Relaxed structures: R-3m Bi2Te3(0001) on P63/mmc K3As(0001)

7 cells of Bi2Te3(0001) on 4 of K3As(0001), with [1-540] along [11-20]; the film is strained by −1.0% and −1.0% in the plane and +1.2% along its normal. The learned potential PET-MAD placed the film on the substrate, for up to three pairs of terminations. DFT then relaxed up to 6 Å on each side of the interface, with the rest of the substrate held and the rest of the film rigid, and the same atoms of each slab alone.

The interface (20 As, 42 Bi, 60 K and 63 Te atoms), relaxed in r2SCAN+rVV10:
185
Lattice="11.5095 0 0 -5.7547 9.9675 0 0 0 69.12" pbc="T T F"
K 0.006 3.327 6.822
K 5.761 3.327 6.822
K -2.871 8.311 6.822
K 2.884 8.311 6.822
K 0.006 0.001 8.579
K 5.761 0.001 8.579
As 2.871 1.655 8.574
As 8.626 1.655 8.574
K -2.871 4.985 8.579
K 2.884 4.985 8.579
As -0.006 6.639 8.574
As 5.749 6.639 8.574
K -0.001 3.322 10.32
K 5.753 3.322 10.32
K -2.879 8.306 10.32
K 2.876 8.306 10.32
K 2.877 1.661 12.004
K 8.632 1.661 12.004
K 0 6.645 12.004
K 5.755 6.645 12.004
K 0 0 13.713
K 5.755 0 13.713
As 0 3.322 13.713
As 5.755 3.322 13.713
K -2.877 4.984 13.713
K 2.877 4.984 13.713
As -2.877 8.306 13.713
As 2.877 8.306 13.713
K 2.877 1.661 15.422
K 8.632 1.661 15.422
K 0 6.645 15.422
K 5.755 6.645 15.422
K 0 3.322 17.089
K 5.755 3.322 17.089
K -2.877 8.306 17.089
K 2.877 8.306 17.089
K 0 0 18.798
K 5.755 0 18.798
As 2.877 1.661 18.798
As 8.632 1.661 18.798
K -2.877 4.984 18.798
K 2.877 4.984 18.798
As 0 6.645 18.798
As 5.755 6.645 18.798
K 0 3.322 20.507
K 5.755 3.322 20.507
K -2.877 8.306 20.507
K 2.877 8.306 20.507
K 2.877 1.661 22.174
K 8.632 1.661 22.174
K 0 6.645 22.174
K 5.755 6.645 22.174
K 0 0 23.883
K 5.755 0 23.883
As 0 3.322 23.883
As 5.755 3.322 23.883
K -2.877 4.984 23.883
K 2.877 4.984 23.883
As -2.877 8.306 23.883
As 2.877 8.306 23.883
K 2.877 1.661 25.592
K 8.632 1.661 25.592
K 0 6.645 25.592
K 5.755 6.645 25.592
K 0.017 3.321 27.364
K 5.738 3.571 27.399
K -3.098 8.193 27.398
K 3.091 8.18 27.405
K 0.006 9.959 28.027
As 5.75 6.648 28.839
As 2.88 1.591 28.912
As 8.576 1.704 28.913
As 0.057 6.669 28.914
K 8.422 4.995 29.852
K 2.982 5.177 29.912
K -5.647 9.791 29.888
K -0.033 3.344 30.746
K 5.467 2.428 30.835
K -1.943 8.489 30.849
K 2.253 9.04 30.855
Te 9.823 1.407 33.298
Te 2.49 2.851 33.292
Te -0.841 5.746 33.297
Te 5.742 0.011 33.41
Te 6.606 4.354 33.394
Te 3.314 7.064 33.401
Te -4.2 8.559 33.394
Bi 3.225 0.493 35.118
Bi 7.409 1.973 35.124
Bi -0.007 3.35 35.08
Bi 0.848 7.577 35.127
Bi 4.112 4.72 35.155
Bi -3.259 6.226 35.154
Bi 4.881 9.063 35.156
Te 0.805 0.984 37.113
Te 4.939 2.372 37.138
Te 9.054 3.816 37.112
Te 1.628 5.223 37.113
Te 5.747 6.662 37.137
Te -1.646 8.111 37.137
Te 2.438 9.505 37.136
Bi 5.752 0.017 39.223
Bi 9.863 1.441 39.223
Bi 2.464 2.865 39.223
Bi 6.575 4.289 39.223
Bi -0.824 5.713 39.223
Bi 3.286 7.136 39.223
Bi -4.113 8.56 39.223
Te 3.286 0.492 40.966
Te 7.396 1.916 40.966
Te -0.003 3.34 40.966
Te 4.108 4.764 40.966
Te -3.291 6.188 40.966
Te 0.819 7.612 40.966
Te 4.93 9.036 40.966
Te 0.82 0.967 44.01
Te 4.931 2.391 44.01
Te 9.041 3.815 44.01
Te 1.642 5.239 44.01
Te 5.753 6.663 44.01
Te -1.646 8.087 44.01
Te 2.464 9.511 44.01
Bi 5.755 0.019 45.753
Bi 9.865 1.443 45.753
Bi 2.466 2.867 45.753
Bi 6.577 4.291 45.753
Bi -0.822 5.715 45.753
Bi 3.289 7.139 45.753
Bi -4.11 8.563 45.753
Te 3.287 0.492 47.815
Te 7.398 1.916 47.815
Te -0.001 3.34 47.815
Te 4.109 4.764 47.815
Te -3.289 6.188 47.815
Te 0.821 7.612 47.815
Te 4.932 9.036 47.815
Bi 0.82 0.966 49.875
Bi 4.93 2.39 49.875
Bi 9.041 3.814 49.875
Bi 1.642 5.238 49.875
Bi 5.752 6.662 49.875
Bi -1.647 8.086 49.875
Bi 2.464 9.51 49.875
Te 5.752 0.018 51.618
Te 9.863 1.442 51.618
Te 2.464 2.866 51.618
Te 6.574 4.29 51.618
Te -0.825 5.713 51.618
Te 3.286 7.137 51.618
Te -4.113 8.561 51.618
Te 3.286 0.493 54.663
Te 7.397 1.917 54.663
Te -0.002 3.341 54.663
Te 4.109 4.764 54.663
Te -3.291 6.188 54.663
Te 0.82 7.612 54.663
Te 4.931 9.036 54.663
Bi 0.822 0.969 56.405
Bi 4.933 2.393 56.405
Bi 9.043 3.817 56.405
Bi 1.644 5.241 56.405
Bi 5.755 6.664 56.405
Bi -1.644 8.088 56.405
Bi 2.467 9.512 56.405
Te 5.752 0.022 58.462
Te 9.862 1.446 58.462
Te 2.463 2.87 58.462
Te 6.574 4.294 58.462
Te -0.825 5.718 58.462
Te 3.285 7.142 58.462
Te -4.114 8.566 58.462
Bi 3.285 0.499 60.544
Bi 7.396 1.923 60.544
Bi -0.003 3.347 60.544
Bi 4.107 4.771 60.544
Bi -3.292 6.195 60.544
Bi 0.819 7.619 60.544
Bi 4.929 9.043 60.544
Te 0.819 0.975 62.273
Te 4.929 2.399 62.273
Te 9.04 3.823 62.273
Te 1.641 5.247 62.273
Te 5.751 6.671 62.273
Te -1.648 8.095 62.273
Te 2.463 9.519 62.273

The strained slab of R-3m Bi2Te3(0001) alone (42 Bi and 63 Te atoms), relaxed in r2SCAN+rVV10:
105
Lattice="11.5095 0 0 -5.7547 9.9675 0 0 0 43.2" pbc="T T F"
Te 5.746 0.02 7.142
Te 9.857 1.444 7.142
Te 2.458 2.868 7.142
Te 6.568 4.292 7.142
Te -0.831 5.716 7.142
Te 3.28 7.14 7.142
Te -4.119 8.563 7.142
Bi 3.279 0.494 8.871
Bi 7.389 1.918 8.871
Bi -0.01 3.342 8.871
Bi 4.101 4.766 8.871
Bi -3.298 6.19 8.871
Bi 0.813 7.614 8.871
Bi 4.923 9.037 8.871
Te 0.811 0.967 10.953
Te 4.922 2.391 10.953
Te 9.033 3.815 10.953
Te 1.634 5.239 10.953
Te 5.744 6.663 10.953
Te -1.655 8.087 10.953
Te 2.456 9.511 10.953
Bi 5.743 0.015 13.008
Bi 9.853 1.438 13.008
Bi 2.454 2.862 13.008
Bi 6.565 4.286 13.008
Bi -0.834 5.71 13.008
Bi 3.276 7.134 13.008
Bi -4.122 8.558 13.008
Te 3.276 0.49 14.751
Te 7.387 1.914 14.751
Te -0.013 3.338 14.751
Te 4.098 4.762 14.751
Te -3.301 6.186 14.751
Te 0.81 7.61 14.751
Te 4.92 9.034 14.751
Te 0.81 0.965 17.796
Te 4.921 2.389 17.796
Te 9.031 3.813 17.796
Te 1.633 5.237 17.796
Te 5.743 6.661 17.796
Te -1.656 8.085 17.796
Te 2.455 9.509 17.796
Bi 5.745 0.017 19.538
Bi 9.856 1.441 19.538
Bi 2.457 2.865 19.538
Bi 6.567 4.289 19.538
Bi -0.832 5.713 19.538
Bi 3.279 7.137 19.538
Bi -4.12 8.561 19.538
Te 3.278 0.49 21.6
Te 7.388 1.914 21.6
Te -0.011 3.338 21.6
Te 4.1 4.762 21.6
Te -3.299 6.186 21.6
Te 0.811 7.609 21.6
Te 4.922 9.034 21.6
Bi 0.81 0.964 23.661
Bi 4.921 2.388 23.661
Bi 9.031 3.812 23.661
Bi 1.632 5.236 23.661
Bi 5.743 6.66 23.661
Bi -1.656 8.084 23.661
Bi 2.454 9.507 23.661
Te 5.742 0.015 25.404
Te 9.853 1.439 25.404
Te 2.454 2.863 25.404
Te 6.564 4.287 25.404
Te -0.835 5.711 25.404
Te 3.276 7.135 25.404
Te -4.123 8.559 25.404
Te 3.277 0.49 28.448
Te 7.387 1.914 28.448
Te -0.012 3.338 28.448
Te 4.099 4.762 28.448
Te -3.3 6.186 28.448
Te 0.81 7.61 28.448
Te 4.921 9.034 28.448
Bi 0.813 0.966 30.191
Bi 4.923 2.39 30.191
Bi 9.034 3.814 30.191
Bi 1.635 5.238 30.191
Bi 5.745 6.662 30.191
Bi -1.654 8.086 30.191
Bi 2.457 9.51 30.191
Te 5.742 0.02 32.247
Te 9.852 1.444 32.247
Te 2.453 2.868 32.247
Te 6.564 4.291 32.247
Te -0.835 5.715 32.247
Te 3.275 7.139 32.247
Te -4.123 8.563 32.247
Bi 3.275 0.497 34.329
Bi 7.386 1.921 34.329
Bi -0.013 3.345 34.329
Bi 4.098 4.769 34.329
Bi -3.301 6.193 34.329
Bi 0.809 7.617 34.329
Bi 4.92 9.04 34.329
Te 0.809 0.973 36.058
Te 4.919 2.397 36.058
Te 9.03 3.821 36.058
Te 1.631 5.245 36.058
Te 5.742 6.669 36.058
Te -1.657 8.093 36.058
Te 2.453 9.517 36.058
